Relaxed structures: I41/amd YSi2(101) on P63mc ZnO(11-20)

3 cells of YSi2(101) on 3 of ZnO(11-20), with [11-1] along [1-101]; the film is strained by −0.3% and −2.2% in the plane and +1.6% along its normal. The learned potential PET-MAD placed the film on the substrate, for up to three pairs of terminations. DFT then relaxed up to 6 Å on each side of the interface, with the rest of the substrate held and the rest of the film rigid, and the same atoms of each slab alone.

The interface (84 O, 48 Si, 24 Y and 84 Zn atoms), relaxed in r2SCAN+rVV10:
240
Lattice="5.2019 5.5981 0 -10.4037 5.5981 0 0 0 50.4" pbc="T T F"
O -4.56 4.628 6.631
O 0.642 4.628 6.631
O -7.161 6.578 6.629
O -1.959 6.578 6.629
O 3.242 6.578 6.629
O -4.56 10.227 6.631
Zn -0.137 0.711 6.874
Zn -7.939 4.895 6.877
Zn -2.737 4.895 6.877
Zn 2.465 4.895 6.877
Zn -5.339 6.309 6.874
Zn -0.137 6.309 6.874
Zn -2.601 1.911 8.199
Zn -5.202 3.692 8.198
Zn 0 3.692 8.198
O -1.97 3.761 8.249
O 3.232 3.761 8.249
Zn -7.803 7.509 8.199
Zn -2.601 7.509 8.199
Zn -5.202 9.29 8.198
O -1.97 9.359 8.249
O 0.631 1.844 8.25
O -4.571 7.442 8.25
O 0.631 7.442 8.25
O -4.584 4.651 9.848
O 0.618 4.651 9.848
O -7.186 6.548 9.847
O -1.984 6.548 9.847
O 3.218 6.548 9.847
O -4.584 10.249 9.848
Zn -0.009 0.916 9.88
Zn -7.811 4.683 9.882
Zn -2.61 4.683 9.882
Zn 2.592 4.683 9.882
Zn -5.211 6.514 9.88
Zn -0.009 6.514 9.88
Zn -2.599 1.866 11.47
O 0.627 1.866 11.47
Zn -5.2 3.732 11.47
O -1.974 3.732 11.47
Zn 0.002 3.732 11.47
O 3.228 3.732 11.47
Zn -7.801 7.464 11.47
O -4.574 7.464 11.47
Zn -2.599 7.464 11.47
O 0.627 7.464 11.47
Zn -5.2 9.33 11.47
O -1.974 9.33 11.47
Zn 0.002 0.933 13.085
Zn -7.801 4.665 13.085
O -4.574 4.665 13.085
Zn -2.599 4.665 13.085
O 0.627 4.665 13.085
Zn 2.603 4.665 13.085
O -7.175 6.531 13.085
Zn -5.2 6.531 13.085
O -1.974 6.531 13.085
Zn 0.002 6.531 13.085
O 3.228 6.531 13.085
O -4.574 10.263 13.085
Zn -2.599 1.866 14.701
O 0.627 1.866 14.701
Zn -5.2 3.732 14.701
O -1.974 3.732 14.701
Zn 0.002 3.732 14.701
O 3.228 3.732 14.701
Zn -7.801 7.464 14.701
O -4.574 7.464 14.701
Zn -2.599 7.464 14.701
O 0.627 7.464 14.701
Zn -5.2 9.33 14.701
O -1.974 9.33 14.701
Zn 0.002 0.933 16.317
Zn -7.801 4.665 16.317
O -4.574 4.665 16.317
Zn -2.599 4.665 16.317
O 0.627 4.665 16.317
Zn 2.603 4.665 16.317
O -7.175 6.531 16.317
Zn -5.2 6.531 16.317
O -1.974 6.531 16.317
Zn 0.002 6.531 16.317
O 3.228 6.531 16.317
O -4.574 10.263 16.317
Zn -2.599 1.866 17.933
O 0.627 1.866 17.933
Zn -5.2 3.732 17.933
O -1.974 3.732 17.933
Zn 0.002 3.732 17.933
O 3.228 3.732 17.933
Zn -7.801 7.464 17.933
O -4.574 7.464 17.933
Zn -2.599 7.464 17.933
O 0.627 7.464 17.933
Zn -5.2 9.33 17.933
O -1.974 9.33 17.933
Zn 0.002 0.933 19.55
Zn -7.801 4.665 19.55
O -4.574 4.665 19.55
Zn -2.599 4.665 19.55
O 0.627 4.665 19.55
Zn 2.603 4.665 19.55
O -7.175 6.531 19.55
Zn -5.2 6.531 19.55
O -1.974 6.531 19.55
Zn 0.002 6.531 19.55
O 3.228 6.531 19.55
O -4.574 10.263 19.55
Zn -2.599 1.866 21.166
O 0.627 1.866 21.166
Zn -5.2 3.732 21.166
O -1.974 3.732 21.166
Zn 0.002 3.732 21.166
O 3.228 3.732 21.166
Zn -7.801 7.464 21.166
O -4.574 7.464 21.166
Zn -2.599 7.464 21.166
O 0.627 7.464 21.166
Zn -5.2 9.33 21.166
O -1.974 9.33 21.166
O -4.555 4.683 22.74
Zn 2.572 4.704 22.709
Zn -0.019 0.952 22.775
Zn -7.812 4.657 22.767
Zn -2.584 4.672 22.788
O 0.605 4.668 22.793
O -7.177 6.514 22.778
Zn -5.201 6.535 22.768
O -1.974 6.539 22.799
Zn -0.002 6.543 22.795
O 3.206 6.562 22.815
O -4.58 10.291 22.777
O 3.254 3.662 24.229
Zn -5.204 3.741 24.32
Zn -2.629 1.93 24.424
O 0.585 1.882 24.41
Zn -0.029 3.762 24.429
Zn -7.847 7.428 24.38
Zn -2.574 7.434 24.448
O -4.548 7.498 24.354
O 0.61 7.486 24.414
Zn -5.187 9.341 24.382
O -1.975 9.313 24.38
O -1.992 3.779 24.462
Zn 2.567 4.68 25.678
O -4.548 4.788 25.826
Zn -5.262 6.628 25.925
Zn -0.084 0.905 25.979
Zn -7.815 4.601 25.978
O 0.622 4.78 25.989
O -7.229 6.474 26.005
O 3.143 6.497 26.013
O -4.591 10.231 26.048
Zn -2.579 4.719 26.085
O -1.904 6.595 26.096
Zn 0.065 6.697 26.14
O 2.996 3.526 27.207
Zn -5.249 4.136 27.483
O 0.43 1.894 27.558
O -4.47 7.399 27.569
Zn 0.606 3.853 27.739
Zn -7.94 7.195 27.678
O 0.772 7.848 27.682
O -2.011 9.363 27.708
Zn 2.392 6.646 27.835
Zn -4.715 9.416 27.835
O -2.128 3.993 27.893
Zn -2.217 7.34 27.91
Si 3.356 4.161 28.714
Si -1.192 4.979 28.886
Si -4.466 6.242 28.881
Y -0.268 1.213 29.553
Y -3.65 3.271 29.59
Y -7.228 4.943 29.647
Si -7.95 7.802 30.111
Y 1.437 4.922 30.603
Y -5.317 8.58 30.75
Y -2.041 6.681 30.853
Si -1.21 3.755 31.038
Si -4.76 5.648 31.171
Si -2.293 1.734 31.85
Si -5.786 3.612 31.843
Si -9.213 5.667 31.806
Si 0.578 7.208 32.237
Si 4.024 5.286 32.261
Si -2.911 9.181 32.255
Si 2.842 3.157 32.593
Si -0.539 5.179 32.824
Si -3.992 7.095 32.873
Y 0.123 2.269 33.54
Y -3.313 4.105 33.496
Y -6.776 5.99 33.533
Y 2.003 5.745 34.454
Y -1.459 7.641 34.47
Y -4.931 9.479 34.467
Si -0.799 4.709 35.09
Si -4.267 6.575 35.09
Si -7.735 8.441 35.09
Si -1.855 2.695 35.732
Si -5.323 4.561 35.732
Si -8.791 6.426 35.732
Si -0.683 0.717 36.081
Si -4.151 2.583 36.081
Si -7.618 4.449 36.081
Si 3.456 4.302 36.722
Si -0.012 6.168 36.722
Si -3.48 8.034 36.722
Y 0.64 3.208 37.363
Y -2.828 5.074 37.363
Y -6.296 6.94 37.363
Y 2.495 6.697 38.329
Y -0.973 8.563 38.329
Y -4.441 10.43 38.329
Si 3.165 3.757 38.967
Si -0.303 5.623 38.967
Si -3.771 7.489 38.967
Si -1.361 3.625 39.619
Si -4.829 5.491 39.619
Si -8.296 7.357 39.619
Si -0.195 1.629 39.935
Si -3.663 3.495 39.935
Si -7.13 5.362 39.935
Si 3.949 5.238 40.614
Si 0.481 7.104 40.614
Si -2.987 8.97 40.614
Y 1.183 4.228 41.177
Y -2.285 6.094 41.177
Y -5.753 7.96 41.177
Y -2.169 2.108 42.221
Y -5.637 3.974 42.221
Y -9.105 5.84 42.221
Si 3.741 4.85 42.906
Si 0.273 6.716 42.906
Si -3.195 8.582 42.906
Si -0.801 4.688 43.431
Si -4.269 6.554 43.431
Si -7.737 8.42 43.431
Si 0.366 2.7 43.788
Si -3.102 4.566 43.788
Si -6.57 6.432 43.788

The strained slab of I41/amd YSi2(101) alone (48 Si and 24 Y atoms), relaxed in r2SCAN+rVV10:
72
Lattice="5.2019 5.5981 0 -10.4037 5.5981 0 0 0 28" pbc="T T F"
Si -0.872 4.453 6.649
Si -4.34 6.319 6.649
Si -7.808 8.185 6.649
Y -0.126 1.706 7.337
Y -3.594 3.572 7.337
Y -7.062 5.439 7.337
Y 1.565 4.859 8.305
Y -1.903 6.725 8.305
Y -5.371 8.591 8.305
Si -1.177 3.914 8.884
Si -4.645 5.78 8.884
Si -8.113 7.646 8.884
Si -2.247 1.875 9.35
Si -5.715 3.741 9.35
Si -9.183 5.606 9.35
Si 4.146 5.527 9.735
Si 0.678 7.393 9.735
Si -2.79 9.259 9.735
Si 3.078 3.539 10.478
Si -0.39 5.404 10.478
Si -3.858 7.271 10.478
Y 0.215 2.378 11.083
Y -3.253 4.244 11.083
Y -6.721 6.11 11.083
Y 2.14 5.97 11.975
Y -1.328 7.836 11.975
Y -4.796 9.702 11.974
Si -0.737 4.784 12.674
Si -4.205 6.65 12.674
Si -7.673 8.516 12.674
Si -1.793 2.77 13.316
Si -5.261 4.636 13.316
Si -8.729 6.502 13.316
Si -0.621 0.792 13.665
Si -4.089 2.658 13.665
Si -7.557 4.524 13.665
Si 3.518 4.377 14.305
Si 0.05 6.243 14.305
Si -3.418 8.109 14.305
Y 0.701 3.283 14.946
Y -2.767 5.149 14.946
Y -6.235 7.015 14.946
Y 2.556 6.773 15.913
Y -0.912 8.639 15.913
Y -4.38 10.505 15.913
Si 3.227 3.832 16.551
Si -0.241 5.698 16.551
Si -3.709 7.564 16.551
Si -1.299 3.7 17.202
Si -4.767 5.566 17.202
Si -8.235 7.432 17.202
Si -0.133 1.705 17.519
Si -3.601 3.571 17.519
Si -7.069 5.437 17.519
Si 4.01 5.313 18.197
Si 0.542 7.179 18.197
Si -2.925 9.045 18.197
Y 1.245 4.303 18.76
Y -2.223 6.169 18.76
Y -5.691 8.035 18.76
Y -2.108 2.183 19.805
Y -5.575 4.05 19.805
Y -9.043 5.915 19.805
Si 3.803 4.925 20.489
Si 0.335 6.791 20.489
Si -3.133 8.657 20.489
Si -0.74 4.763 21.015
Si -4.208 6.629 21.015
Si -7.676 8.495 21.015
Si 0.428 2.775 21.372
Si -3.04 4.641 21.372
Si -6.508 6.507 21.372

The interface (84 O, 48 Si, 24 Y and 84 Zn atoms), relaxed in r2SCAN+rVV10:
240
Lattice="5.2019 5.5981 0 -10.4037 5.5981 0 0 0 50.4" pbc="T T F"
O -4.56 4.628 6.731
O 0.642 4.628 6.731
O -7.161 6.578 6.728
O -1.959 6.578 6.728
O 3.242 6.578 6.728
O -4.56 10.227 6.731
Zn -0.137 0.711 6.974
Zn -7.939 4.895 6.976
Zn -2.737 4.895 6.976
Zn 2.465 4.895 6.976
Zn -5.339 6.309 6.974
Zn -0.137 6.309 6.974
O 0.631 1.844 8.35
Zn -2.601 1.911 8.299
Zn -5.202 3.692 8.297
Zn 0 3.692 8.297
O -1.97 3.761 8.349
O 3.232 3.761 8.349
O -4.571 7.442 8.35
O 0.631 7.442 8.35
Zn -7.803 7.509 8.299
Zn -2.601 7.509 8.299
Zn -5.202 9.29 8.297
O -1.97 9.359 8.349
O -4.584 4.651 9.947
O 0.618 4.651 9.947
O -7.186 6.548 9.946
O -1.984 6.548 9.946
O 3.218 6.548 9.946
O -4.584 10.249 9.947
Zn -0.009 0.916 9.98
Zn -7.811 4.683 9.982
Zn -2.61 4.683 9.982
Zn 2.592 4.683 9.982
Zn -5.211 6.514 9.98
Zn -0.009 6.514 9.98
Zn -2.599 1.866 11.569
O 0.627 1.866 11.569
Zn -5.2 3.732 11.569
O -1.974 3.732 11.569
Zn 0.002 3.732 11.569
O 3.228 3.732 11.569
Zn -7.801 7.464 11.569
O -4.574 7.464 11.569
Zn -2.599 7.464 11.569
O 0.627 7.464 11.569
Zn -5.2 9.33 11.569
O -1.974 9.33 11.569
Zn 0.002 0.933 13.185
Zn -7.801 4.665 13.185
O -4.574 4.665 13.185
Zn -2.599 4.665 13.185
O 0.627 4.665 13.185
Zn 2.603 4.665 13.185
O -7.175 6.531 13.185
Zn -5.2 6.531 13.185
O -1.974 6.531 13.185
Zn 0.002 6.531 13.185
O 3.228 6.531 13.185
O -4.574 10.263 13.185
Zn -2.599 1.866 14.801
O 0.627 1.866 14.801
Zn -5.2 3.732 14.801
O -1.974 3.732 14.801
Zn 0.002 3.732 14.801
O 3.228 3.732 14.801
Zn -7.801 7.464 14.801
O -4.574 7.464 14.801
Zn -2.599 7.464 14.801
O 0.627 7.464 14.801
Zn -5.2 9.33 14.801
O -1.974 9.33 14.801
Zn 0.002 0.933 16.417
Zn -7.801 4.665 16.417
O -4.574 4.665 16.417
Zn -2.599 4.665 16.417
O 0.627 4.665 16.417
Zn 2.603 4.665 16.417
O -7.175 6.531 16.417
Zn -5.2 6.531 16.417
O -1.974 6.531 16.417
Zn 0.002 6.531 16.417
O 3.228 6.531 16.417
O -4.574 10.263 16.417
Zn -2.599 1.866 18.033
O 0.627 1.866 18.033
Zn -5.2 3.732 18.033
O -1.974 3.732 18.033
Zn 0.002 3.732 18.033
O 3.228 3.732 18.033
Zn -7.801 7.464 18.033
O -4.574 7.464 18.033
Zn -2.599 7.464 18.033
O 0.627 7.464 18.033
Zn -5.2 9.33 18.033
O -1.974 9.33 18.033
Zn 0.002 0.933 19.649
Zn -7.801 4.665 19.649
O -4.574 4.665 19.649
Zn -2.599 4.665 19.649
O 0.627 4.665 19.649
Zn 2.603 4.665 19.649
O -7.175 6.531 19.649
Zn -5.2 6.531 19.649
O -1.974 6.531 19.649
Zn 0.002 6.531 19.649
O 3.228 6.531 19.649
O -4.574 10.263 19.649
Zn -2.599 1.866 21.265
O 0.627 1.866 21.265
Zn -5.2 3.732 21.265
O -1.974 3.732 21.265
Zn 0.002 3.732 21.265
O 3.228 3.732 21.265
Zn -7.801 7.464 21.265
O -4.574 7.464 21.265
Zn -2.599 7.464 21.265
O 0.627 7.464 21.265
Zn -5.2 9.33 21.265
O -1.974 9.33 21.265
O -1.959 6.497 22.803
Zn -0.002 0.94 22.877
O 0.619 4.646 22.906
Zn 2.589 4.636 22.887
Zn -7.796 4.703 22.867
O -4.608 4.686 22.898
Zn -2.629 4.65 22.852
Zn 0.016 6.507 22.856
O 3.224 6.496 22.868
O -7.194 6.569 22.938
Zn -5.228 6.554 22.898
O -4.564 10.268 22.854
Zn -2.657 7.514 24.272
O -1.996 3.678 24.409
O 0.629 7.495 24.443
Zn -5.22 9.353 24.437
Zn -2.593 1.826 24.482
O 0.616 1.863 24.481
Zn -5.247 3.736 24.498
Zn -0.029 3.715 24.53
O 3.22 3.735 24.53
O -2.022 9.359 24.52
Zn -7.828 7.471 24.592
O -4.61 7.466 24.567
O -1.923 6.351 25.731
Zn -2.745 4.573 25.982
Zn 0.041 6.462 25.98
O -4.541 10.371 25.994
Zn 2.539 4.671 26.124
O 3.171 6.53 26.148
Zn -0.039 1.026 26.159
O 0.59 4.622 26.178
O -4.73 4.661 26.186
Zn -7.773 4.789 26.154
Zn -5.252 6.545 26.247
O -7.202 6.655 26.326
Zn -2.604 7.508 26.95
Zn -5.169 9.266 27.388
O 0.575 2.057 27.626
O -2.174 3.749 27.559
O 0.531 7.371 27.633
O 3.361 3.868 27.729
O -4.352 7.572 27.74
O -2.085 9.172 27.652
Zn -2.615 1.914 27.751
Zn -5.256 3.697 27.811
Zn -0.271 3.757 27.793
Zn -7.957 7.628 27.945
Y -3.149 8.518 29.593
Y 3.678 4.716 29.727
Y 0.387 6.708 29.683
Si -9.181 5.625 30.009
Si -2.076 1.983 30.187
Si -5.471 4.037 30.187
Si -0.9 4.081 30.337
Si -8.018 7.627 30.492
Si -4.429 5.992 30.828
Si -2.121 6.022 31.102
Si -5.732 7.883 31.147
Si 1.285 4.035 31.248
Si -1.099 8.072 31.789
Si -4.611 9.847 31.843
Si 2.324 6.146 31.856
Y -0.05 1.589 32.395
Y -7 5.376 32.446
Y -3.486 3.539 32.464
Y -0.173 5.61 33.42
Y -3.616 7.474 33.44
Y 3.285 3.763 33.479
Si -0.822 8.564 34.049
Si 2.64 6.713 34.075
Si -4.287 10.442 34.066
Si -1.471 3.111 34.649
Si -4.963 4.963 34.687
Si -8.418 6.844 34.656
Si 0.811 3.206 35.049
Si -2.657 5.072 35.049
Si -6.125 6.938 35.049
Si 1.875 5.219 35.69
Si -1.593 7.085 35.69
Si -5.061 8.951 35.69
Y -0.511 0.715 36.331
Y -3.979 2.581 36.331
Y -7.447 4.447 36.331
Y -0.632 4.69 37.297
Y -4.1 6.556 37.297
Y -7.568 8.422 37.297
Si 2.188 5.785 37.936
Si -1.28 7.652 37.936
Si -4.748 9.518 37.936
Si -1.958 2.202 38.578
Si -5.426 4.068 38.578
Si -8.894 5.934 38.578
Si 0.337 2.314 38.927
Si -3.131 4.18 38.927
Si -6.598 6.046 38.927
Si 1.395 4.301 39.526
Si -2.073 6.167 39.526
Si -5.541 8.033 39.526
Y 4.222 5.428 40.17
Y 0.754 7.294 40.17
Y -2.713 9.16 40.17
Y -1.133 3.747 41.183
Y -4.601 5.613 41.183
Y -8.069 7.479 41.183
Si 1.685 4.853 41.739
Si -1.783 6.719 41.739
Si -5.251 8.585 41.739
Si 2.764 6.886 42.476
Si -0.704 8.752 42.476
Si -4.172 10.618 42.476
Si -0.141 1.405 42.982
Si -3.609 3.271 42.982
Si -7.077 5.137 42.982
Si 0.939 3.456 43.507
Si -2.529 5.322 43.507
Si -5.997 7.189 43.507
Y 3.66 4.367 43.745
Y 0.193 6.234 43.745
Y -3.275 8.1 43.745

The strained slab of I41/amd YSi2(101) alone (48 Si and 24 Y atoms), relaxed in r2SCAN+rVV10:
72
Lattice="5.2019 5.5981 0 -10.4037 5.5981 0 0 0 26.88" pbc="T T F"
Y 3.791 4.8 6.499
Y 0.323 6.666 6.499
Y -3.145 8.532 6.499
Si -2.15 1.981 6.709
Si -5.618 3.847 6.709
Si -9.085 5.713 6.709
Si -1.081 4.018 7.277
Si -4.549 5.884 7.276
Si -8.017 7.75 7.276
Si 1.226 4.155 7.729
Si -2.242 6.021 7.729
Si -5.71 7.887 7.73
Si 2.314 6.181 8.503
Si -1.153 8.047 8.503
Si -4.621 9.913 8.503
Y -0.073 1.693 9.091
Y -3.541 3.559 9.091
Y -7.009 5.425 9.091
Y 3.258 3.77 10.047
Y -0.21 5.636 10.047
Y -3.678 7.502 10.047
Si 2.599 6.75 10.72
Si -0.869 8.616 10.72
Si -4.337 10.482 10.72
Si -1.518 3.132 11.324
Si -4.986 4.998 11.324
Si -8.454 6.864 11.324
Si 0.769 3.224 11.672
Si -2.699 5.09 11.672
Si -6.167 6.957 11.672
Si 1.833 5.237 12.313
Si -1.635 7.103 12.313
Si -5.103 8.969 12.313
Y -0.553 0.734 12.954
Y -4.021 2.599 12.954
Y -7.489 4.465 12.954
Y -0.674 4.708 13.92
Y -4.142 6.574 13.92
Y -7.61 8.44 13.92
Si 2.145 5.804 14.559
Si -1.323 7.67 14.559
Si -4.791 9.536 14.559
Si -2.001 2.22 15.201
Si -5.468 4.086 15.201
Si -8.936 5.952 15.201
Si 0.295 2.332 15.55
Si -3.173 4.198 15.55
Si -6.641 6.064 15.55
Si 1.353 4.319 16.149
Si -2.115 6.185 16.149
Si -5.583 8.051 16.149
Y 4.18 5.446 16.793
Y 0.712 7.312 16.793
Y -2.756 9.178 16.793
Y -1.176 3.765 17.806
Y -4.644 5.631 17.806
Y -8.112 7.497 17.806
Si 1.643 4.871 18.362
Si -1.825 6.737 18.362
Si -5.293 8.603 18.362
Si 2.721 6.904 19.099
Si -0.747 8.77 19.099
Si -4.215 10.636 19.099
Si -0.184 1.423 19.605
Si -3.652 3.289 19.605
Si -7.12 5.155 19.605
Si 0.897 3.474 20.13
Si -2.571 5.341 20.13
Si -6.039 7.207 20.13
Y 3.618 4.386 20.368
Y 0.15 6.252 20.368
Y -3.318 8.118 20.368

The interface (84 O, 48 Si, 24 Y and 84 Zn atoms), relaxed in r2SCAN+rVV10:
240
Lattice="5.2019 5.5981 0 -10.4037 5.5981 0 0 0 50.4" pbc="T T F"
O -4.56 4.628 6.578
O 0.642 4.628 6.578
O -7.161 6.578 6.576
O -1.959 6.578 6.576
O 3.242 6.578 6.576
O -4.56 10.227 6.578
Zn -0.137 0.711 6.822
Zn -7.939 4.895 6.824
Zn -2.737 4.895 6.824
Zn 2.465 4.895 6.824
Zn -5.339 6.309 6.822
Zn -0.137 6.309 6.822
Zn -2.601 1.911 8.147
Zn -5.202 3.692 8.145
Zn 0 3.692 8.145
Zn -7.803 7.509 8.147
Zn -2.601 7.509 8.147
Zn -5.202 9.29 8.145
O 0.631 1.844 8.198
O -1.97 3.761 8.197
O 3.232 3.761 8.197
O -4.571 7.442 8.198
O 0.631 7.442 8.198
O -1.97 9.359 8.197
Zn -0.009 0.916 9.828
Zn -7.811 4.683 9.829
O -4.584 4.651 9.795
Zn -2.61 4.683 9.829
O 0.618 4.651 9.795
Zn 2.592 4.683 9.829
O -7.186 6.548 9.794
Zn -5.211 6.514 9.828
O -1.984 6.548 9.794
Zn -0.009 6.514 9.828
O 3.218 6.548 9.794
O -4.584 10.249 9.795
Zn -2.599 1.866 11.417
O 0.627 1.866 11.417
Zn -5.2 3.732 11.417
O -1.974 3.732 11.417
Zn 0.002 3.732 11.417
O 3.228 3.732 11.417
Zn -7.801 7.464 11.417
O -4.574 7.464 11.417
Zn -2.599 7.464 11.417
O 0.627 7.464 11.417
Zn -5.2 9.33 11.417
O -1.974 9.33 11.417
Zn 0.002 0.933 13.033
Zn -7.801 4.665 13.033
O -4.574 4.665 13.033
Zn -2.599 4.665 13.033
O 0.627 4.665 13.033
Zn 2.603 4.665 13.033
O -7.175 6.531 13.033
Zn -5.2 6.531 13.033
O -1.974 6.531 13.033
Zn 0.002 6.531 13.033
O 3.228 6.531 13.033
O -4.574 10.263 13.033
Zn -2.599 1.866 14.649
O 0.627 1.866 14.649
Zn -5.2 3.732 14.649
O -1.974 3.732 14.649
Zn 0.002 3.732 14.649
O 3.228 3.732 14.649
Zn -7.801 7.464 14.649
O -4.574 7.464 14.649
Zn -2.599 7.464 14.649
O 0.627 7.464 14.649
Zn -5.2 9.33 14.649
O -1.974 9.33 14.649
Zn 0.002 0.933 16.265
Zn -7.801 4.665 16.265
O -4.574 4.665 16.265
Zn -2.599 4.665 16.265
O 0.627 4.665 16.265
Zn 2.603 4.665 16.265
O -7.175 6.531 16.265
Zn -5.2 6.531 16.265
O -1.974 6.531 16.265
Zn 0.002 6.531 16.265
O 3.228 6.531 16.265
O -4.574 10.263 16.265
Zn -2.599 1.866 17.881
O 0.627 1.866 17.881
Zn -5.2 3.732 17.881
O -1.974 3.732 17.881
Zn 0.002 3.732 17.881
O 3.228 3.732 17.881
Zn -7.801 7.464 17.881
O -4.574 7.464 17.881
Zn -2.599 7.464 17.881
O 0.627 7.464 17.881
Zn -5.2 9.33 17.881
O -1.974 9.33 17.881
Zn 0.002 0.933 19.497
Zn -7.801 4.665 19.497
O -4.574 4.665 19.497
Zn -2.599 4.665 19.497
O 0.627 4.665 19.497
Zn 2.603 4.665 19.497
O -7.175 6.531 19.497
Zn -5.2 6.531 19.497
O -1.974 6.531 19.497
Zn 0.002 6.531 19.497
O 3.228 6.531 19.497
O -4.574 10.263 19.497
Zn -2.599 1.866 21.113
O 0.627 1.866 21.113
Zn -5.2 3.732 21.113
O -1.974 3.732 21.113
Zn 0.002 3.732 21.113
O 3.228 3.732 21.113
Zn -7.801 7.464 21.113
O -4.574 7.464 21.113
Zn -2.599 7.464 21.113
O 0.627 7.464 21.113
Zn -5.2 9.33 21.113
O -1.974 9.33 21.113
Zn -0.02 0.932 22.692
Zn -7.789 4.663 22.706
O 0.583 4.671 22.748
Zn 2.55 4.679 22.692
O -7.172 6.53 22.738
Zn -5.193 6.497 22.705
O -1.996 6.523 22.732
Zn -0.026 6.546 22.723
O 3.214 6.529 22.714
O -4.563 10.28 22.703
O -4.58 4.639 22.752
Zn -2.602 4.653 22.751
Zn -5.271 9.258 24.204
Zn -2.671 1.911 24.269
O 0.601 1.898 24.3
O 3.179 3.724 24.289
O -4.565 7.444 24.324
Zn -7.836 7.476 24.327
O -1.952 9.317 24.316
Zn -5.17 3.758 24.422
O -2.034 3.758 24.426
Zn -0.066 3.759 24.372
Zn -2.582 7.443 24.358
O 0.573 7.47 24.354
Zn -0.097 0.842 25.744
Zn -7.908 4.76 25.754
O 3.148 6.446 25.793
O -4.655 10.196 25.803
Zn 2.485 4.61 25.889
Zn -5.227 6.565 25.923
O 0.538 4.657 26.015
O -4.514 4.751 26.004
O -1.945 6.542 25.996
O -7.206 6.581 25.972
Zn 0.039 6.557 26.018
Zn -2.51 4.635 26.173
Zn -2.339 1.817 27.422
O -7.311 3.976 27.427
O 0.799 7.762 27.404
O 3.133 3.589 27.459
Zn -5.283 9.456 27.452
O 0.251 1.448 27.556
O -4.479 7.479 27.555
Zn -2.416 7.52 27.579
O -1.771 3.648 27.718
Zn 0.133 3.815 27.818
Zn -5.11 4.245 27.767
Zn -7.751 7.044 27.814
Si 2.232 3.804 28.953
Si -7.507 4.625 28.999
Si -0.228 0.923 29.079
Si 0.9 7.869 29.114
Si -5.041 7.311 29.184
Si 2.512 6.093 29.534
Si -1.363 7.834 29.699
Si -4.612 9.87 29.662
Si -2.552 5.914 30.066
Y -1.665 3.156 30.47
Y -5.112 4.793 30.746
Y -8.331 6.877 30.738
Y 3.722 4.642 31.761
Y 0.201 6.495 31.78
Y -3.222 8.424 31.83
Si 0.933 3.683 32.055
Si -5.93 7.38 32.259
Si -2.571 5.427 32.386
Si -0.128 1.692 32.82
Si -3.616 3.39 32.913
Si -7.073 5.367 32.957
Si -2.415 1.434 33.317
Si -5.911 3.353 33.35
Si -9.39 5.29 33.346
Si 1.653 5.037 33.929
Si -1.788 6.953 33.975
Si -5.254 8.841 33.98
Y -1.128 3.986 34.599
Y -4.596 5.853 34.599
Y -8.064 7.719 34.599
Y 4.195 5.61 35.565
Y 0.727 7.476 35.565
Y -2.741 9.342 35.565
Si 1.375 4.514 36.204
Si -2.093 6.38 36.204
Si -5.561 8.247 36.204
Si 0.319 2.5 36.846
Si -3.149 4.366 36.846
Si -6.617 6.232 36.846
Si -1.976 2.388 37.195
Si -5.444 4.254 37.195
Si -8.912 6.12 37.195
Si 2.162 5.974 37.836
Si -1.306 7.84 37.836
Si -4.774 9.706 37.836
Y -0.654 4.879 38.477
Y -4.122 6.745 38.477
Y -7.59 8.611 38.477
Y -0.513 0.939 39.404
Y -3.981 2.805 39.404
Y -7.448 4.671 39.404
Si 1.865 5.416 40.054
Si -1.603 7.282 40.054
Si -5.071 9.148 40.054
Si 0.82 3.439 40.754
Si -2.648 5.305 40.754
Si -6.116 7.171 40.754
Si -1.476 3.319 41.045
Si -4.944 5.185 41.045
Si -8.412 7.051 41.045
Si 2.654 6.904 41.643
Si -0.814 8.77 41.643
Si -4.282 10.636 41.643
Y 3.36 4.039 42.292
Y -0.108 5.905 42.292
Y -3.576 7.771 42.292
Y -0.1 1.708 43.15
Y -3.568 3.574 43.15
Y -7.036 5.44 43.15
Si 2.386 6.403 43.88
Si -1.081 8.269 43.88
Si -4.549 10.135 43.88

The strained slab of I41/amd YSi2(101) alone (48 Si and 24 Y atoms), relaxed in r2SCAN+rVV10:
72
Lattice="5.2019 5.5981 0 -10.4037 5.5981 0 0 0 28" pbc="T T F"
Si -0.662 0.562 6.653
Si -4.13 2.429 6.653
Si -7.598 4.295 6.653
Si 2.226 6.011 6.924
Si -1.242 7.877 6.924
Si -4.71 9.743 6.924
Si 1.152 4.027 7.523
Si -2.316 5.893 7.523
Si -5.783 7.759 7.523
Y -1.602 3.05 8.218
Y -5.07 4.916 8.218
Y -8.538 6.782 8.218
Y 3.703 4.603 9.262
Y 0.235 6.469 9.262
Y -3.233 8.335 9.262
Si 0.936 3.61 9.825
Si -2.532 5.476 9.825
Si -6 7.342 9.825
Si -0.123 1.604 10.428
Si -3.591 3.47 10.428
Si -7.059 5.336 10.428
Si -2.423 1.506 10.783
Si -5.891 3.372 10.783
Si -9.359 5.238 10.783
Si 1.722 5.09 11.466
Si -1.746 6.956 11.466
Si -5.213 8.822 11.466
Y -1.096 3.999 12.091
Y -4.564 5.865 12.091
Y -8.032 7.731 12.091
Y 4.227 5.622 13.057
Y 0.759 7.488 13.057
Y -2.709 9.354 13.057
Si 1.408 4.527 13.696
Si -2.06 6.393 13.696
Si -5.528 8.259 13.696
Si 0.351 2.512 14.338
Si -3.116 4.378 14.338
Si -6.584 6.244 14.338
Si -1.944 2.401 14.687
Si -5.412 4.266 14.687
Si -8.88 6.133 14.687
Si 2.194 5.986 15.328
Si -1.274 7.852 15.328
Si -4.741 9.718 15.328
Y -0.622 4.891 15.969
Y -4.09 6.758 15.969
Y -7.558 8.624 15.969
Y -0.48 0.951 16.896
Y -3.948 2.817 16.896
Y -7.416 4.683 16.896
Si 1.897 5.428 17.546
Si -1.571 7.295 17.546
Si -5.039 9.161 17.546
Si 0.852 3.451 18.246
Si -2.616 5.317 18.246
Si -6.083 7.183 18.246
Si -1.444 3.331 18.537
Si -4.912 5.197 18.537
Si -8.38 7.063 18.537
Si 2.686 6.917 19.135
Si -0.782 8.783 19.135
Si -4.25 10.649 19.135
Y 3.392 4.051 19.783
Y -0.076 5.917 19.783
Y -3.544 7.783 19.783
Y -0.068 1.72 20.642
Y -3.536 3.586 20.642
Y -7.004 5.452 20.642
Si 2.419 6.415 21.372
Si -1.049 8.281 21.372
Si -4.517 10.147 21.372
